Relaxed structures: MoO3 on Bi2Se3

In the stack, the two sheets are strained by up to about 3% to share a cell.

The stack (Bi24Mo24O72Se36), relaxed in r2SCAN+rVV10:
156
Lattice="12.2835 0 0 -4.274 14.1515 0 0 0 30.2576" pbc="T T F"
Se 4.082 0.003 6.97
Se 8.178 0.002 6.969
Se 12.271 0.001 6.97
Se 1.99 3.539 6.969
Se 6.084 3.543 6.969
Se 10.179 3.537 6.968
Se -0.104 7.075 6.968
Se 3.991 7.078 6.97
Se 8.082 7.076 6.969
Se -2.197 10.615 6.97
Se 1.9 10.614 6.97
Se 5.994 10.614 6.97
Bi 6.122 1.178 8.549
Bi 10.219 1.179 8.548
Bi -0.061 4.717 8.549
Bi 4.03 4.714 8.548
Bi 8.127 4.716 8.544
Bi -2.152 8.256 8.547
Bi 1.939 8.255 8.548
Bi 6.034 8.255 8.545
Bi 3.941 11.794 8.548
Bi 8.037 11.794 8.55
Bi 2.028 1.179 8.553
Bi -0.154 11.794 8.55
Se -0.022 2.356 10.505
Se 4.066 2.361 10.503
Se 8.164 2.361 10.505
Se 1.971 5.893 10.498
Se 6.068 5.894 10.503
Se 10.167 5.892 10.499
Se -0.127 9.434 10.494
Se 3.971 9.44 10.496
Se 8.068 9.432 10.502
Se -2.214 12.972 10.503
Se 1.882 12.984 10.496
Se 5.979 12.976 10.505
Bi 4.01 7.072 12.441
Bi 1.911 10.616 12.45
Bi 0.002 0 12.482
Bi 4.093 0.001 12.476
Bi 8.191 0.003 12.468
Bi 2.004 3.538 12.476
Bi 6.103 3.535 12.464
Bi 10.197 3.537 12.474
Bi -0.09 7.075 12.465
Bi 8.11 7.07 12.453
Bi -2.182 10.612 12.472
Bi 6.013 10.613 12.451
Se 6.136 1.176 14.049
Se 4.061 4.73 14.032
Se 8.156 4.71 14.039
Se 6.056 8.241 14.004
Se -2.137 8.252 14.045
Se 1.954 8.272 14.015
Se -0.147 11.797 14.041
Se 3.941 11.779 14.02
Se 8.044 11.781 14.049
Se 2.044 1.181 14.062
Se 10.233 1.172 14.058
Se -0.041 4.724 14.055
O 4.189 0.42 16.989
O 7.938 1.608 16.992
O -0.614 2.78 16.993
O 3.11 3.949 17.001
O 6.846 5.156 16.998
O -1.685 6.317 16.991
O 2.07 7.473 17.014
O 5.79 8.707 17.02
O -2.759 9.872 16.994
O 1.008 11.023 17
O 4.75 12.232 17.014
O -3.823 13.411 16.996
Mo 4.039 0.377 18.656
Mo 7.777 1.56 18.659
Mo -0.77 2.738 18.66
Mo 2.965 3.912 18.669
Mo 6.702 5.096 18.665
Mo -1.84 6.275 18.659
Mo 1.897 7.449 18.678
Mo 5.633 8.635 18.685
Mo -2.907 9.815 18.661
Mo 0.835 10.991 18.665
Mo 4.572 12.175 18.678
Mo -3.973 13.354 18.663
O 6.114 1.035 18.869
O 9.851 2.216 18.875
O 1.302 3.392 18.884
O 5.041 4.571 18.88
O 8.781 5.752 18.874
O 0.233 6.93 18.879
O 3.973 8.109 18.889
O 7.717 9.291 18.881
O -0.83 10.47 18.87
O 2.909 11.649 18.876
O 6.65 12.83 18.883
O -1.897 14.008 18.874
O 0.038 1.055 19.196
O 3.776 2.229 19.194
O 7.513 3.411 19.191
O -1.032 4.591 19.192
O 2.706 5.764 19.204
O 6.444 6.947 19.201
O -2.099 8.128 19.19
O 1.638 9.305 19.2
O 5.376 10.488 19.211
O -3.166 11.668 19.194
O 0.571 12.845 19.191
O 4.307 14.028 19.199
O 4.318 0.465 21.031
O 8.056 1.646 21.031
O -0.49 2.826 21.035
O 3.25 4.002 21.035
O 6.988 5.182 21.033
O -1.559 6.363 21.034
O 2.181 7.541 21.034
O 5.921 8.721 21.035
O -2.626 9.901 21.033
O 1.113 11.081 21.03
O 4.852 12.261 21.032
O -3.694 13.439 21.034
O -1.221 12.277 21.35
O 10.529 0.485 21.353
O 1.984 1.664 21.35
O 5.722 2.841 21.351
O 9.46 4.022 21.353
O 0.915 5.201 21.351
O 4.654 6.379 21.352
O 8.392 7.56 21.353
O -0.153 8.739 21.35
O 3.585 9.917 21.352
O 7.324 11.098 21.354
O 2.516 13.455 21.35
Mo 0.323 1.142 21.568
Mo 4.062 2.318 21.568
Mo 7.8 3.499 21.568
Mo -0.746 4.68 21.568
Mo 2.993 5.856 21.568
Mo 6.733 7.035 21.569
Mo -1.814 8.217 21.567
Mo 1.924 9.397 21.567
Mo 5.664 10.576 21.569
Mo -2.882 11.756 21.567
Mo 0.855 12.935 21.566
Mo 4.594 14.116 21.568
O 0.17 1.095 23.231
O 3.907 2.273 23.23
O 7.643 3.451 23.231
O -0.899 4.633 23.231
O 2.837 5.811 23.231
O 6.574 6.989 23.232
O -1.967 8.171 23.23
O 1.768 9.351 23.23
O 5.504 10.529 23.231
O -3.035 11.709 23.231
O 0.701 12.888 23.229
O 4.436 14.066 23.231
